Relaxed surfaces of La4CeCaNb6O24 (P-1)

Miller indices refer to the conventional cell with roughly a = 7.3 Å, b = 17.5 Å, c = 7.8 Å, alpha = 90.8°, beta = 93.7°, gamma = 78.0°. A slab's termination, or an adsorbate's site, needn't be the most stable one. Unless it was free, the lattice is the bulk crystal's, which may come from another functional.

A (010) slab (2 Ca, 2 Ce, 8 La, 12 Nb and 48 O atoms), relaxed in r2SCAN:
72
Lattice="7.7621 0 0 0.3321 7.3655 0 0 0 31.9445" pbc="T T F"
O 0.11 2.045 8.033
O 3.045 2.791 7.986
O 3.199 6.441 7.983
O 6.133 7.186 8.031
La 5.413 2.432 8.719
La 0.832 6.798 8.72
Nb 1.538 2.797 8.993
Nb 4.706 6.434 8.991
O 0.841 4.501 9.438
O 5.401 4.729 9.437
O 4.394 0.754 10.033
O 1.516 1.112 10.035
O 3.009 3.145 10.733
O 3.229 6.086 10.727
O 6.704 2.37 10.765
O 7.294 6.861 10.761
Ca 6.997 4.615 11.536
Ce 2.956 0.935 11.705
Nb 6.83 0.931 11.917
Nb 3.12 4.619 11.886
O 1.415 4.599 12.699
O 4.821 4.631 12.698
O 5.096 0.83 12.753
O 0.806 1.02 12.752
O 3.231 2.581 13.418
O 3.011 6.635 13.405
O 6.687 2.879 13.47
O 7.301 6.337 13.46
Nb 1.254 6.48 14.246
Nb 4.98 2.737 14.278
La 1.067 2.818 14.579
La 5.166 6.401 14.576
O 0.651 0.516 15.431
O 5.259 1.325 15.445
O 4.673 4.163 15.426
O 1.555 5.068 15.415
O 2.667 2.37 16.499
O 7.274 3.18 16.514
O 6.702 5.992 16.53
O 3.585 6.897 16.518
La 6.858 0.878 17.365
La 3.092 4.659 17.368
Nb 2.945 0.958 17.666
Nb 7.004 4.581 17.698
O 1.239 0.816 18.474
O 4.694 1.114 18.526
O 5.247 4.426 18.539
O 0.957 4.724 18.484
O 7.119 2.675 19.192
O 2.83 2.865 19.191
O 3.436 6.429 19.247
O 6.843 6.462 19.245
Nb 1.095 2.764 20.027
Nb 5.137 6.442 20.058
Ce 4.97 2.761 20.239
Ca 1.261 6.446 20.409
O 4.916 0.55 21.211
O 1.221 1.325 21.18
O 0.963 4.2 21.183
O 5.028 4.975 21.217
O 6.409 2.583 21.91
O 3.532 2.941 21.911
O 2.856 6.331 22.508
O 7.417 6.56 22.507
Nb 6.388 0.899 22.951
Nb 3.551 4.626 22.953
La 2.513 1.263 23.226
La 7.426 4.262 23.224
O 7.815 1.65 23.912
O 2.124 3.875 23.914
O 4.88 0.905 23.959
O 5.058 4.62 23.962

A (010) slab with H added as an adsorbate (2 Ca, 2 Ce, 1 H, 8 La, 12 Nb and 48 O atoms, net moment 1 μB), relaxed in r2SCAN with the first 56 atoms held:
73
Lattice="0.3321 7.3655 0 -7.7621 0 0 0 0 31.9445" pbc="T T F"
O -4.717 2.791 6.736
O -4.563 6.441 6.733
O -7.652 2.045 6.783
O -1.629 7.186 6.781
La -2.35 2.432 7.469
La -6.93 6.798 7.47
Nb -6.225 2.797 7.743
Nb -3.056 6.434 7.741
O -6.922 4.501 8.188
O -2.361 4.729 8.187
O -3.368 0.754 8.783
O -6.246 1.112 8.785
O -1.058 2.37 9.515
O -4.753 3.145 9.483
O -4.533 6.086 9.477
O -0.468 6.861 9.511
Ca -0.765 4.615 10.286
Ce -4.806 0.935 10.455
Nb -4.642 4.619 10.636
Nb -0.932 0.931 10.667
O -6.347 4.599 11.449
O -2.941 4.631 11.448
O -2.666 0.83 11.503
O -6.956 1.02 11.502
O -4.531 2.581 12.168
O -1.075 2.879 12.22
O -0.461 6.337 12.21
O -4.751 6.635 12.155
Nb -2.782 2.737 13.028
Nb -6.508 6.48 12.996
La -6.695 2.818 13.329
La -2.596 6.401 13.326
O -7.111 0.516 14.181
O -2.504 1.325 14.195
O -3.089 4.163 14.176
O -6.207 5.068 14.165
O -5.095 2.37 15.249
O -0.488 3.18 15.264
O -1.06 5.992 15.28
O -4.177 6.897 15.268
La -0.904 0.878 16.115
La -4.67 4.659 16.118
Nb -4.817 0.958 16.416
Nb -0.758 4.581 16.448
O -6.523 0.816 17.224
O -6.805 4.724 17.234
O -3.068 1.114 17.276
O -2.515 4.426 17.289
O -0.643 2.675 17.942
O -4.932 2.865 17.941
O -4.326 6.429 17.997
O -0.919 6.462 17.995
Nb -6.667 2.764 18.777
Nb -2.625 6.442 18.808
Ce -2.793 2.761 18.989
Ca -6.502 6.446 19.159
O -2.893 0.487 20.023
O -6.511 1.329 19.957
O -6.8 4.197 19.972
O -2.72 5.009 20.097
O -1.352 2.577 20.822
O -4.293 3.005 20.856
O -4.926 6.286 21.338
O -0.319 6.565 21.263
Nb -4.006 4.69 21.67
Nb -1.324 0.904 21.789
La -0.339 4.311 21.93
La -5.21 1.194 21.973
O -2.846 0.873 22.792
O -7.619 1.563 22.763
O -2.643 4.702 22.843
O -5.593 3.958 22.923
H -5.456 4.113 23.863

A (010) slab with H added as an adsorbate (2 Ca, 2 Ce, 1 H, 8 La, 12 Nb and 48 O atoms, net moment 0.7 μB), relaxed in r2SCAN with the first 56 atoms held:
73
Lattice="0.3321 7.3655 0 -7.7621 0 0 0 0 31.9445" pbc="T T F"
O -4.717 2.791 6.736
O -4.563 6.441 6.733
O -7.652 2.045 6.783
O -1.629 7.186 6.781
La -2.35 2.432 7.469
La -6.93 6.798 7.47
Nb -6.225 2.797 7.743
Nb -3.056 6.434 7.741
O -6.922 4.501 8.188
O -2.361 4.729 8.187
O -3.368 0.754 8.783
O -6.246 1.112 8.785
O -1.058 2.37 9.515
O -4.753 3.145 9.483
O -4.533 6.086 9.477
O -0.468 6.861 9.511
Ca -0.765 4.615 10.286
Ce -4.806 0.935 10.455
Nb -4.642 4.619 10.636
Nb -0.932 0.931 10.667
O -6.347 4.599 11.449
O -2.941 4.631 11.448
O -2.666 0.83 11.503
O -6.956 1.02 11.502
O -4.531 2.581 12.168
O -1.075 2.879 12.22
O -0.461 6.337 12.21
O -4.751 6.635 12.155
Nb -2.782 2.737 13.028
Nb -6.508 6.48 12.996
La -6.695 2.818 13.329
La -2.596 6.401 13.326
O -7.111 0.516 14.181
O -2.504 1.325 14.195
O -3.089 4.163 14.176
O -6.207 5.068 14.165
O -5.095 2.37 15.249
O -0.488 3.18 15.264
O -1.06 5.992 15.28
O -4.177 6.897 15.268
La -0.904 0.878 16.115
La -4.67 4.659 16.118
Nb -4.817 0.958 16.416
Nb -0.758 4.581 16.448
O -6.523 0.816 17.224
O -6.805 4.724 17.234
O -3.068 1.114 17.276
O -2.515 4.426 17.289
O -0.643 2.675 17.942
O -4.932 2.865 17.941
O -4.326 6.429 17.997
O -0.919 6.462 17.995
Nb -6.667 2.764 18.777
Nb -2.625 6.442 18.808
Ce -2.793 2.761 18.989
Ca -6.502 6.446 19.159
O -2.813 0.514 20.028
O -6.553 1.34 19.974
O -6.757 4.189 19.989
O -2.791 5.032 20.061
O -1.41 2.605 20.911
O -4.256 2.977 20.881
O -5.025 6.309 21.184
O -0.305 6.539 21.251
Nb -1.363 0.847 21.75
Nb -4.299 4.69 21.703
La -0.269 4.274 21.949
La -5.314 1.232 21.975
O -7.632 1.518 22.725
O -2.843 0.603 22.809
O -5.674 4.058 22.773
O -2.759 5.061 22.886
H -2.649 6.036 23.005

A (010) slab (2 Ca, 2 Ce, 8 La, 12 Nb and 48 O atoms), relaxed in HSE06+D4 with the first 56 atoms held:
72
Lattice="0.3321 7.3655 0 -7.7621 0 0 0 0 31.9445" pbc="T T F"
O -4.717 2.791 6.736
O -4.563 6.441 6.733
O -7.652 2.045 6.783
O -1.629 7.186 6.781
La -2.35 2.432 7.469
La -6.93 6.798 7.47
Nb -6.225 2.797 7.743
Nb -3.056 6.434 7.741
O -6.922 4.501 8.188
O -2.361 4.729 8.187
O -3.368 0.754 8.783
O -6.246 1.112 8.785
O -1.058 2.37 9.515
O -4.753 3.145 9.483
O -4.533 6.086 9.477
O -0.468 6.861 9.511
Ca -0.765 4.615 10.286
Ce -4.806 0.935 10.455
Nb -4.642 4.619 10.636
Nb -0.932 0.931 10.667
O -6.347 4.599 11.449
O -2.941 4.631 11.448
O -2.666 0.83 11.503
O -6.956 1.02 11.502
O -4.531 2.581 12.168
O -1.075 2.879 12.22
O -0.461 6.337 12.21
O -4.751 6.635 12.155
Nb -2.782 2.737 13.028
Nb -6.508 6.48 12.996
La -6.695 2.818 13.329
La -2.596 6.401 13.326
O -7.111 0.516 14.181
O -2.504 1.325 14.195
O -3.089 4.163 14.176
O -6.207 5.068 14.165
O -5.095 2.37 15.249
O -0.488 3.18 15.264
O -1.06 5.992 15.28
O -4.177 6.897 15.268
La -0.904 0.878 16.115
La -4.67 4.659 16.118
Nb -4.817 0.958 16.416
Nb -0.758 4.581 16.448
O -6.523 0.816 17.224
O -6.805 4.724 17.234
O -3.068 1.114 17.276
O -2.515 4.426 17.289
O -0.643 2.675 17.942
O -4.932 2.865 17.941
O -4.326 6.429 17.997
O -0.919 6.462 17.995
Nb -6.667 2.764 18.777
Nb -2.625 6.442 18.808
Ce -2.793 2.761 18.989
Ca -6.502 6.446 19.159
O -2.836 0.553 19.935
O -6.531 1.334 19.916
O -6.809 4.19 19.92
O -2.744 4.971 19.942
O -1.364 2.577 20.631
O -4.219 2.946 20.632
O -4.891 6.327 21.238
O -0.36 6.562 21.238
Nb -1.375 0.897 21.669
Nb -4.209 4.626 21.671
La -5.241 1.266 21.932
La -0.344 4.258 21.931
O 0.049 1.644 22.611
O -5.633 3.879 22.613
O -2.876 0.911 22.663
O -2.709 4.611 22.666

A (010) slab with H added as an adsorbate (2 Ca, 2 Ce, 1 H, 8 La, 12 Nb and 48 O atoms, net moment 1 μB), relaxed in HSE06+D4 with the first 56 atoms held:
73
Lattice="0.3321 7.3655 0 -7.7621 0 0 0 0 31.9445" pbc="T T F"
O -4.717 2.791 6.736
O -4.563 6.441 6.733
O -7.652 2.045 6.783
O -1.629 7.186 6.781
La -2.35 2.432 7.469
La -6.93 6.798 7.47
Nb -6.225 2.797 7.743
Nb -3.056 6.434 7.741
O -6.922 4.501 8.188
O -2.361 4.729 8.187
O -3.368 0.754 8.783
O -6.246 1.112 8.785
O -1.058 2.37 9.515
O -4.753 3.145 9.483
O -4.533 6.086 9.477
O -0.468 6.861 9.511
Ca -0.765 4.615 10.286
Ce -4.806 0.935 10.455
Nb -4.642 4.619 10.636
Nb -0.932 0.931 10.667
O -6.347 4.599 11.449
O -2.941 4.631 11.448
O -2.666 0.83 11.503
O -6.956 1.02 11.502
O -4.531 2.581 12.168
O -1.075 2.879 12.22
O -0.461 6.337 12.21
O -4.751 6.635 12.155
Nb -2.782 2.737 13.028
Nb -6.508 6.48 12.996
La -6.695 2.818 13.329
La -2.596 6.401 13.326
O -7.111 0.516 14.181
O -2.504 1.325 14.195
O -3.089 4.163 14.176
O -6.207 5.068 14.165
O -5.095 2.37 15.249
O -0.488 3.18 15.264
O -1.06 5.992 15.28
O -4.177 6.897 15.268
La -0.904 0.878 16.115
La -4.67 4.659 16.118
Nb -4.817 0.958 16.416
Nb -0.758 4.581 16.448
O -6.523 0.816 17.224
O -6.805 4.724 17.234
O -3.068 1.114 17.276
O -2.515 4.426 17.289
O -0.643 2.675 17.942
O -4.932 2.865 17.941
O -4.326 6.429 17.997
O -0.919 6.462 17.995
Nb -6.667 2.764 18.777
Nb -2.625 6.442 18.808
Ce -2.793 2.761 18.989
Ca -6.502 6.446 19.159
O -6.49 1.34 19.936
O -2.902 0.468 20.002
O -6.799 4.189 19.95
O -2.734 5.013 20.078
O -1.314 2.556 20.834
O -4.286 3.015 20.883
O -0.32 6.561 21.195
O -4.916 6.291 21.287
Nb -4.015 4.701 21.65
Nb -1.284 0.892 21.774
La -5.18 1.168 21.933
La -0.355 4.343 21.882
O -7.567 1.465 22.746
O -2.801 0.854 22.757
O -2.653 4.723 22.803
O -5.63 4.041 22.892
H -5.499 4.196 23.828
